Relaxed crystal structures

Hf4SiN3 (P63/mmc), relaxed in PBEsol:
{"group": "P6_3/mmc", "cell": {"a": 3.18, "c": 23.676}, "sites": [["Hf", "4e", 0, 0, 0.1635], ["Hf", "4f", "1/3", "2/3", 0.056], ["Si", "2c", "1/3", "2/3", 0.25], ["N", "2a", 0, 0, 0], ["N", "4f", "1/3", "2/3", 0.6094]]}

Hf4SiN2 (Cmcm), relaxed in r2SCAN:
{"group": "Cmcm", "cell": {"a": 3.369, "b": 10.813, "c": 11.276}, "sites": [["Hf", "4a", 0, 0, 0], ["Hf", "4c", 0, 0.423, 0.25], ["Hf", "8f", 0, 0.27, 0.6099], ["Si", "4c", 0, 0.105, 0.25], ["N", "8f", 0, 0.3649, 0.0622]]}

Hf3SiN (Cmcm), relaxed in r2SCAN:
{"group": "Cmcm", "cell": {"a": 3.405, "b": 10.983, "c": 8.46}, "sites": [["Hf", "4c", 0, 0.0579, 0.25], ["Hf", "8f", 0, 0.3674, 0.054], ["Si", "4c", 0, 0.7453, 0.25], ["N", "4a", 0, 0, 0]]}

La3SiN (Pnma), relaxed in r2SCAN:
{"group": "Pnma", "cell": {"a": 7.238, "b": 10.197, "c": 6.846}, "sites": [["La", "4c", 0.0188, 0.25, 0.0628], ["La", "8d", 0.1938, 0.0317, 0.6914], ["Si", "4c", 0.4403, 0.25, 0.9749], ["N", "4a", 0, 0, 0]]}

Ta3SiN (Cmcm), relaxed in r2SCAN:
{"group": "Cmcm", "cell": {"a": 3.314, "b": 10.337, "c": 8.103}, "sites": [["Ta", "4c", 0, 0.0583, 0.25], ["Ta", "8f", 0, 0.3612, 0.051], ["Si", "4c", 0, 0.7467, 0.25], ["N", "4a", 0, 0, 0]]}
